Relaxed structures: P-6m2 NbN(10-11) on Cmcm Pd3Te2(010)

8 cells of NbN(10-11) on 3 of Pd3Te2(010), with [10-1-2] along [001]; the film is strained by +3.7% and −1.4% in the plane and −0.6% along its normal. The learned potential PET-MAD placed the film on the substrate, for up to three pairs of terminations. DFT then relaxed up to 6 Å on each side of the interface, with the rest of the substrate held and the rest of the film rigid, and the same atoms of each slab alone.

The interface (56 N, 56 Nb, 36 Pd and 24 Te atoms), relaxed in r2SCAN+rVV10:
172
Lattice="0 7.9694 0 -11.6248 0 0 0 0 38.4" pbc="T T F"
Pd -9.68 1.994 7.009
Pd -5.805 1.994 7.009
Pd -1.931 1.994 7.009
Te -11.619 0.026 7.19
Te -7.745 0.026 7.19
Te -3.869 0.026 7.19
Te -11.617 3.961 7.198
Te -7.742 3.961 7.198
Te -3.867 3.961 7.198
Pd -9.68 5.977 7.732
Pd -5.806 5.977 7.732
Pd -1.931 5.977 7.732
Pd -9.69 0.496 9.288
Pd -5.815 0.496 9.288
Pd -1.94 0.496 9.288
Pd -9.69 3.491 9.293
Pd -5.815 3.491 9.293
Pd -1.94 3.491 9.293
Te -9.686 5.978 10.35
Te -5.811 5.978 10.35
Te -1.936 5.978 10.35
Te -7.752 1.991 10.502
Te -3.877 1.991 10.502
Te -0.002 1.991 10.502
Pd -7.75 4.525 11.537
Pd -3.875 4.525 11.537
Pd 0 4.525 11.537
Pd -7.75 7.429 11.537
Pd -3.875 7.429 11.537
Pd 0 7.429 11.537
Pd -3.85 1.988 13.136
Pd -7.801 2.061 13.143
Pd -0.04 1.982 13.192
Te -9.738 0.054 13.622
Te -5.847 0.061 13.565
Te -9.792 3.997 13.618
Te -5.784 3.962 13.552
Te -1.886 4.006 13.63
Te -1.977 7.952 13.701
Pd -7.785 5.968 13.847
Pd -3.885 5.931 14.109
Pd -0.023 6.01 14.08
Pd -4.072 0.431 15.527
Pd -7.733 3.675 15.548
Pd -3.388 3.208 15.643
Pd -11.408 0.424 15.729
Pd -7.632 0.907 15.667
Pd -0.115 3.559 15.701
Te -7.75 6.355 16.354
Te -3.954 5.669 16.893
Te -9.682 2.298 16.974
Te -5.569 2.29 16.981
Te -0.191 6.001 17.188
Te -1.654 1.599 17.277
Pd -6.369 4.791 17.828
Pd -9.342 4.9 17.763
Pd -9.308 7.765 17.936
Pd -2.058 4.123 17.966
Pd -6.389 7.906 18.03
Pd -3.537 7.955 18.102
Nb -9.205 2.272 19.77
Nb -6.263 2.307 19.755
Nb -3.382 2.299 19.772
Nb -0.44 2.277 19.782
Nb -10.642 6.247 19.822
Nb -7.744 6.187 19.815
Nb -4.854 6.175 19.799
Nb -1.926 6.272 19.766
N -0.464 0.017 20.179
N -10.632 3.98 20.191
N -7.725 3.963 20.222
N -4.827 3.976 20.207
N -1.91 3.977 20.18
N -6.289 7.904 20.193
N -3.384 7.934 20.219
N -9.202 7.955 20.185
Nb -10.649 0.483 21.689
Nb -7.737 0.482 21.676
Nb -4.835 0.474 21.679
Nb -1.916 0.488 21.675
Nb -9.19 4.444 21.703
Nb -6.28 4.443 21.713
Nb -3.368 4.462 21.692
Nb -0.462 4.458 21.686
N -9.187 2.177 22.002
N -6.278 2.173 21.989
N -3.369 2.185 21.958
N -0.475 2.186 21.975
N -10.648 6.169 21.997
N -7.741 6.159 21.989
N -4.829 6.162 21.989
N -1.918 6.17 21.961
Nb -10.64 2.68 23.593
Nb -7.734 2.675 23.595
Nb -4.826 2.678 23.588
Nb -1.921 2.68 23.587
Nb -9.189 6.666 23.59
Nb -6.282 6.666 23.588
Nb -3.374 6.668 23.584
Nb -0.471 6.669 23.587
N -10.64 0.392 23.897
N -7.734 0.39 23.893
N -4.828 0.39 23.891
N -1.922 0.395 23.891
N -9.187 4.374 23.904
N -6.281 4.372 23.904
N -3.372 4.377 23.896
N -0.47 4.376 23.895
Nb -9.187 0.904 25.482
Nb -6.281 0.904 25.482
Nb -3.375 0.904 25.482
Nb -0.469 0.904 25.482
Nb -10.64 4.889 25.482
Nb -7.734 4.889 25.482
Nb -4.828 4.889 25.482
Nb -1.922 4.889 25.482
N -10.64 2.601 25.796
N -7.734 2.601 25.796
N -4.828 2.601 25.796
N -1.922 2.601 25.796
N -9.187 6.586 25.796
N -6.281 6.586 25.796
N -3.375 6.586 25.796
N -0.469 6.586 25.796
Nb -9.187 3.119 27.381
Nb -6.281 3.119 27.381
Nb -3.374 3.119 27.381
Nb -0.468 3.119 27.381
Nb -10.64 7.104 27.381
Nb -7.734 7.104 27.381
Nb -4.828 7.104 27.381
Nb -1.921 7.104 27.381
N -9.188 0.819 27.688
N -6.281 0.819 27.688
N -3.375 0.819 27.688
N -0.469 0.819 27.688
N -10.641 4.804 27.688
N -7.735 4.804 27.688
N -4.828 4.804 27.688
N -1.922 4.804 27.688
Nb -10.639 1.329 29.296
Nb -7.733 1.329 29.296
Nb -4.827 1.329 29.296
Nb -1.921 1.329 29.296
Nb -9.186 5.313 29.296
Nb -6.28 5.313 29.296
Nb -3.374 5.313 29.296
Nb -0.468 5.313 29.296
N -9.187 3.036 29.589
N -6.281 3.036 29.589
N -3.374 3.036 29.589
N -0.468 3.036 29.589
N -10.64 7.021 29.589
N -7.734 7.021 29.589
N -4.827 7.021 29.589
N -1.921 7.021 29.589
Nb -10.635 3.621 31.155
Nb -7.729 3.621 31.155
Nb -4.823 3.621 31.155
Nb -1.916 3.621 31.155
Nb -9.182 7.606 31.155
Nb -6.276 7.606 31.155
Nb -3.369 7.606 31.155
Nb -0.463 7.606 31.155
N -10.641 1.125 31.398
N -7.735 1.125 31.398
N -4.828 1.125 31.398
N -1.922 1.125 31.398
N -9.188 5.11 31.398
N -6.282 5.11 31.398
N -3.375 5.11 31.398
N -0.469 5.11 31.398

The strained slab of P-6m2 NbN(10-11) alone (56 N and 56 Nb atoms), relaxed in r2SCAN+rVV10:
112
Lattice="0 7.9694 0 -11.6248 0 0 0 0 25.6" pbc="T T F"
Nb -9.179 2.276 7.005
Nb -6.272 2.277 7.005
Nb -3.366 2.277 7.005
Nb -0.46 2.276 7.005
Nb -10.632 6.262 7.005
Nb -7.725 6.261 7.005
Nb -4.819 6.26 7.005
Nb -1.913 6.261 7.005
N -9.179 0.024 7.327
N -6.273 0.023 7.327
N -3.366 0.023 7.327
N -0.46 0.024 7.327
N -10.632 4.007 7.327
N -7.725 4.008 7.327
N -4.819 4.009 7.327
N -1.914 4.008 7.327
Nb -10.632 0.499 8.849
Nb -7.725 0.498 8.849
Nb -4.819 0.498 8.848
Nb -1.913 0.498 8.849
Nb -9.179 4.483 8.849
Nb -6.272 4.483 8.849
Nb -3.366 4.483 8.849
Nb -0.46 4.483 8.849
N -9.179 2.212 9.137
N -6.272 2.212 9.137
N -3.366 2.212 9.136
N -0.46 2.212 9.137
N -10.632 6.197 9.136
N -7.726 6.197 9.137
N -4.819 6.197 9.137
N -1.913 6.197 9.137
Nb -10.632 2.701 10.753
Nb -7.726 2.701 10.753
Nb -4.819 2.701 10.753
Nb -1.913 2.701 10.753
Nb -9.179 6.685 10.752
Nb -6.272 6.685 10.753
Nb -3.366 6.685 10.753
Nb -0.46 6.685 10.752
N -10.632 0.411 11.061
N -7.726 0.411 11.061
N -4.819 0.411 11.061
N -1.913 0.411 11.061
N -9.179 4.396 11.061
N -6.272 4.396 11.061
N -3.366 4.396 11.061
N -0.46 4.396 11.061
Nb -9.179 0.925 12.646
Nb -6.273 0.925 12.646
Nb -3.366 0.925 12.646
Nb -0.46 0.925 12.646
Nb -10.632 4.909 12.646
Nb -7.726 4.909 12.646
Nb -4.82 4.909 12.646
Nb -1.913 4.909 12.646
N -10.632 2.622 12.96
N -7.726 2.622 12.96
N -4.819 2.622 12.96
N -1.913 2.622 12.96
N -9.179 6.607 12.96
N -6.272 6.607 12.96
N -3.366 6.607 12.96
N -0.46 6.607 12.96
Nb -9.178 3.14 14.544
Nb -6.272 3.14 14.544
Nb -3.366 3.14 14.544
Nb -0.46 3.14 14.544
Nb -10.632 7.124 14.544
Nb -7.725 7.124 14.544
Nb -4.819 7.124 14.544
Nb -1.913 7.124 14.544
N -9.179 0.84 14.851
N -6.273 0.84 14.851
N -3.367 0.84 14.851
N -0.461 0.84 14.851
N -10.632 4.825 14.851
N -7.726 4.825 14.851
N -4.82 4.825 14.851
N -1.914 4.825 14.851
Nb -10.631 1.349 16.459
Nb -7.725 1.349 16.459
Nb -4.819 1.349 16.459
Nb -1.912 1.349 16.459
Nb -9.178 5.334 16.459
Nb -6.272 5.334 16.459
Nb -3.365 5.334 16.459
Nb -0.459 5.334 16.459
N -9.178 3.057 16.753
N -6.272 3.057 16.753
N -3.366 3.057 16.753
N -0.46 3.057 16.753
N -10.631 7.042 16.753
N -7.725 7.042 16.753
N -4.819 7.042 16.753
N -1.913 7.042 16.753
Nb -10.627 3.642 18.318
Nb -7.72 3.642 18.318
Nb -4.814 3.642 18.318
Nb -1.908 3.642 18.318
Nb -9.173 7.626 18.318
Nb -6.267 7.626 18.318
Nb -3.361 7.626 18.318
Nb -0.455 7.626 18.318
N -10.632 1.146 18.561
N -7.726 1.146 18.561
N -4.82 1.146 18.561
N -1.914 1.146 18.561
N -9.179 5.131 18.561
N -6.273 5.131 18.561
N -3.367 5.131 18.561
N -0.461 5.131 18.561

The interface (56 N, 56 Nb, 36 Pd and 24 Te atoms), relaxed in r2SCAN+rVV10:
172
Lattice="0 7.9694 0 -11.6248 0 0 0 0 38.4" pbc="T T F"
Pd -9.681 0.553 7
Pd -5.806 0.553 7
Pd -1.931 0.553 7
Pd -9.68 3.433 7.004
Pd -5.805 3.433 7.004
Pd -1.931 3.433 7.004
Te -9.69 5.979 7.51
Te -5.815 5.979 7.51
Te -1.94 5.979 7.51
Te -11.617 1.993 7.857
Te -7.742 1.993 7.857
Te -3.867 1.993 7.857
Pd -11.623 4.565 8.915
Pd -7.748 4.565 8.915
Pd -3.873 4.565 8.915
Pd -7.753 7.39 8.912
Pd -3.879 7.39 8.912
Pd -0.004 7.39 8.912
Pd -11.617 1.994 10.511
Pd -7.742 1.994 10.511
Pd -3.867 1.994 10.511
Te -9.679 4.002 10.924
Te -5.804 4.002 10.924
Te -1.929 4.002 10.924
Te -9.681 7.952 10.923
Te -5.806 7.952 10.923
Te -1.931 7.952 10.923
Pd -11.618 5.978 11.385
Pd -7.743 5.978 11.385
Pd -3.868 5.978 11.385
Pd -7.751 0.522 13.03
Pd -3.785 0.589 12.998
Pd -0.095 0.584 13
Pd -7.754 3.391 12.98
Pd -3.851 3.46 13.028
Pd -0.026 3.457 13.027
Te -7.753 5.934 13.993
Te -3.855 5.988 14.033
Te -0.028 5.984 14.034
Te -9.727 1.991 14.153
Te -5.781 1.997 14.151
Te -1.941 2.106 14.4
Pd -9.654 7.389 15.106
Pd -5.857 7.396 15.101
Pd -1.942 7.571 15.095
Pd -9.717 4.5 15.287
Pd -5.795 4.506 15.292
Pd -1.946 4.822 15.488
Pd -9.725 1.987 16.864
Pd -5.797 1.986 16.861
Te -7.76 3.847 17.095
Pd -1.954 1.559 17.324
Te -11.25 7.8 17.317
Te -4.269 7.801 17.314
Te -7.761 0.163 17.359
Te -3.72 3.799 17.357
Te -0.181 3.794 17.357
Pd -1.948 6.61 17.814
Pd -9.387 5.912 17.898
Pd -6.129 5.909 17.886
Nb -9.276 0.48 19.767
Nb -6.255 0.478 19.768
Nb -10.661 4.345 19.84
Nb -7.766 4.334 19.815
Nb -4.872 4.347 19.84
Nb -1.954 4.419 19.781
Nb -3.345 0.369 19.856
Nb -0.563 0.371 19.856
N -10.682 2.125 20.222
N -7.766 2.131 20.2
N -4.851 2.125 20.222
N -1.954 2.069 20.245
N -9.224 6.036 20.182
N -6.309 6.039 20.186
N -3.401 6.068 20.239
N -0.508 6.067 20.238
Nb -9.219 2.583 21.717
Nb -6.314 2.583 21.717
Nb -3.403 2.585 21.709
Nb -0.506 2.584 21.709
Nb -1.954 6.547 21.732
Nb -10.668 6.568 21.695
Nb -7.766 6.588 21.659
Nb -4.866 6.568 21.697
N -9.217 0.314 21.975
N -6.317 0.315 21.976
N -3.409 0.301 22.027
N -0.499 0.301 22.027
N -10.672 4.294 22.022
N -7.767 4.294 22.025
N -4.862 4.293 22.022
N -1.954 4.286 21.999
Nb -10.67 0.805 23.609
Nb -7.767 0.804 23.601
Nb -4.864 0.806 23.609
Nb -1.954 0.804 23.619
Nb -9.216 4.798 23.61
Nb -6.318 4.797 23.61
Nb -3.41 4.789 23.613
Nb -0.499 4.789 23.613
N -9.22 2.499 23.919
N -6.314 2.5 23.919
N -3.408 2.5 23.919
N -0.501 2.5 23.919
N -10.668 6.487 23.915
N -7.767 6.49 23.901
N -4.866 6.487 23.915
N -1.954 6.481 23.927
Nb -10.673 3.014 25.503
Nb -7.767 3.014 25.503
Nb -4.861 3.014 25.503
Nb -1.955 3.014 25.503
Nb -9.22 6.999 25.503
Nb -6.314 6.999 25.503
Nb -3.408 6.999 25.503
Nb -0.502 6.999 25.503
N -10.673 0.727 25.817
N -7.767 0.727 25.817
N -4.861 0.727 25.817
N -1.955 0.727 25.817
N -9.22 4.711 25.817
N -6.314 4.711 25.817
N -3.408 4.711 25.817
N -0.501 4.711 25.817
Nb -9.22 1.244 27.402
Nb -6.314 1.244 27.402
Nb -3.407 1.244 27.402
Nb -0.501 1.244 27.402
Nb -10.673 5.229 27.402
Nb -7.767 5.229 27.402
Nb -4.861 5.229 27.402
Nb -1.954 5.229 27.402
N -10.674 2.929 27.708
N -7.767 2.929 27.708
N -4.861 2.929 27.708
N -1.955 2.929 27.708
N -9.22 6.914 27.708
N -6.314 6.914 27.708
N -3.408 6.914 27.708
N -0.502 6.914 27.708
Nb -9.219 3.439 29.316
Nb -6.313 3.439 29.316
Nb -3.407 3.439 29.316
Nb -0.501 3.439 29.316
Nb -10.672 7.423 29.316
Nb -7.766 7.423 29.316
Nb -4.86 7.423 29.316
Nb -1.954 7.423 29.316
N -9.22 1.161 29.61
N -6.314 1.161 29.61
N -3.407 1.161 29.61
N -0.501 1.161 29.61
N -10.673 5.146 29.61
N -7.767 5.146 29.61
N -4.86 5.146 29.61
N -1.954 5.146 29.61
Nb -10.668 1.746 31.175
Nb -7.762 1.746 31.175
Nb -4.856 1.746 31.175
Nb -1.949 1.746 31.175
Nb -9.215 5.731 31.175
Nb -6.309 5.731 31.175
Nb -3.402 5.731 31.175
Nb -0.496 5.731 31.175
N -9.221 3.235 31.419
N -6.314 3.235 31.419
N -3.408 3.235 31.419
N -0.502 3.235 31.419
N -10.674 7.22 31.419
N -7.768 7.22 31.419
N -4.861 7.22 31.419
N -1.955 7.22 31.419

The interface (56 N, 56 Nb, 36 Pd and 24 Te atoms), relaxed in r2SCAN+rVV10:
172
Lattice="0 7.9694 0 -11.6248 0 0 0 0 40.32" pbc="T T F"
Te -9.697 5.978 7.244
Te -5.822 5.978 7.244
Te -1.947 5.978 7.244
Pd -7.762 4.599 8.595
Pd -3.886 4.599 8.595
Pd -0.012 4.599 8.595
Pd -7.76 7.362 8.593
Pd -3.885 7.362 8.593
Pd -0.011 7.362 8.593
Pd -7.764 1.99 10.106
Pd -3.889 1.99 10.106
Pd -0.014 1.99 10.106
Te -9.7 0.086 10.347
Te -5.825 0.086 10.347
Te -1.95 0.086 10.347
Te -9.7 3.894 10.344
Te -5.825 3.894 10.344
Te -1.95 3.894 10.344
Pd -7.762 5.978 10.999
Pd -3.887 5.978 10.999
Pd -0.012 5.978 10.999
Pd -11.624 0.536 12.591
Pd -7.749 0.536 12.591
Pd -3.874 0.536 12.591
Pd -7.75 3.45 12.591
Pd -3.875 3.45 12.591
Pd 0 3.45 12.591
Te -7.75 5.977 13.571
Te -3.875 5.977 13.571
Te 0 5.977 13.571
Te -9.687 1.992 13.795
Te -5.812 1.992 13.795
Te -1.938 1.992 13.795
Pd -9.688 4.508 14.622
Pd -1.945 4.468 14.739
Pd -1.913 7.395 14.662
Pd -9.729 7.426 14.767
Pd -5.884 4.507 14.87
Pd -5.814 7.373 14.91
Pd -1.831 2.086 16.43
Te -3.703 0.155 16.533
Te -7.855 0.309 16.536
Pd -5.697 2.058 16.48
Pd -7.996 3.525 16.545
Te -0.081 7.766 16.637
Pd -2.173 5.909 17.044
Te -0.263 4.149 17.149
Pd -9.809 5.769 17.056
Te -4.521 4.329 17.283
Pd -6.64 5.899 17.288
Te -8.334 4.559 18.939
Te -5.662 7.549 19.131
Te -1.871 2.054 19.236
Pd -4.564 2.323 19.188
Pd -11.568 7.054 19.225
Pd -8.676 7.21 19.196
Te -10.025 1.648 19.253
Pd -7.234 1.95 19.268
Pd -2.84 7.274 19.266
Pd -1.26 4.748 19.601
Nb -8.725 3.133 21.473
Nb -5.838 3.139 21.473
Nb -0.017 3.123 21.474
Nb -2.979 3.175 21.536
Nb -10.192 7.172 21.494
Nb -7.28 7.235 21.534
Nb -1.447 7.189 21.506
Nb -4.329 7.209 21.568
N -10.195 4.887 21.877
N -7.26 4.883 21.897
N -4.375 4.89 21.884
N -1.477 4.878 21.856
N -8.721 0.899 22.004
N -5.826 0.924 21.983
N -2.932 0.903 22
N -0.027 0.888 21.979
Nb -10.185 1.384 23.424
Nb -7.28 1.396 23.443
Nb -4.381 1.396 23.448
Nb -1.47 1.39 23.429
Nb -8.731 5.364 23.376
Nb -5.827 5.366 23.39
Nb -2.925 5.375 23.4
Nb -0.009 5.362 23.382
N -8.737 3.098 23.701
N -5.828 3.11 23.706
N -2.926 3.112 23.714
N -0.016 3.1 23.681
N -10.189 7.067 23.708
N -7.28 7.073 23.714
N -4.371 7.076 23.733
N -1.465 7.072 23.714
Nb -10.187 3.601 25.304
Nb -7.284 3.603 25.309
Nb -4.376 3.603 25.315
Nb -1.466 3.602 25.307
Nb -8.736 7.569 25.313
Nb -5.83 7.571 25.32
Nb -2.918 7.572 25.321
Nb -0.015 7.568 25.311
N -10.188 1.304 25.623
N -7.283 1.303 25.631
N -4.375 1.306 25.634
N -1.468 1.306 25.625
N -8.735 5.291 25.613
N -5.829 5.29 25.617
N -2.921 5.289 25.62
N -0.015 5.287 25.612
Nb -8.735 1.818 27.206
Nb -5.828 1.818 27.206
Nb -2.922 1.818 27.206
Nb -0.016 1.818 27.206
Nb -10.188 5.802 27.206
Nb -7.281 5.802 27.206
Nb -4.375 5.802 27.206
Nb -1.469 5.802 27.206
N -10.187 3.515 27.52
N -7.281 3.515 27.52
N -4.375 3.515 27.52
N -1.469 3.515 27.52
N -8.734 7.5 27.52
N -5.828 7.5 27.52
N -2.922 7.5 27.52
N -0.016 7.5 27.52
Nb -10.187 0.048 29.105
Nb -7.281 0.048 29.105
Nb -4.375 0.048 29.105
Nb -1.469 0.048 29.105
Nb -8.734 4.033 29.105
Nb -5.828 4.033 29.105
Nb -2.922 4.033 29.105
Nb -0.016 4.033 29.105
N -8.735 1.733 29.411
N -5.829 1.733 29.411
N -2.922 1.733 29.411
N -0.016 1.733 29.411
N -10.188 5.718 29.411
N -7.282 5.718 29.411
N -4.376 5.718 29.411
N -1.469 5.718 29.411
Nb -10.187 2.243 31.019
Nb -7.28 2.243 31.019
Nb -4.374 2.243 31.019
Nb -1.468 2.243 31.019
Nb -8.734 6.227 31.019
Nb -5.827 6.227 31.019
Nb -2.921 6.227 31.019
Nb -0.015 6.227 31.019
N -8.734 3.95 31.313
N -5.828 3.95 31.313
N -2.922 3.95 31.313
N -0.015 3.95 31.313
N -10.187 7.935 31.313
N -7.281 7.935 31.313
N -4.375 7.935 31.313
N -1.468 7.935 31.313
Nb -8.729 0.55 32.878
Nb -5.823 0.55 32.878
Nb -2.917 0.55 32.878
Nb -0.011 0.55 32.878
Nb -10.182 4.535 32.878
Nb -7.276 4.535 32.878
Nb -4.37 4.535 32.878
Nb -1.464 4.535 32.878
N -10.188 2.039 33.122
N -7.282 2.039 33.122
N -4.376 2.039 33.122
N -1.469 2.039 33.122
N -8.735 6.024 33.122
N -5.829 6.024 33.122
N -2.922 6.024 33.122
N -0.016 6.024 33.122
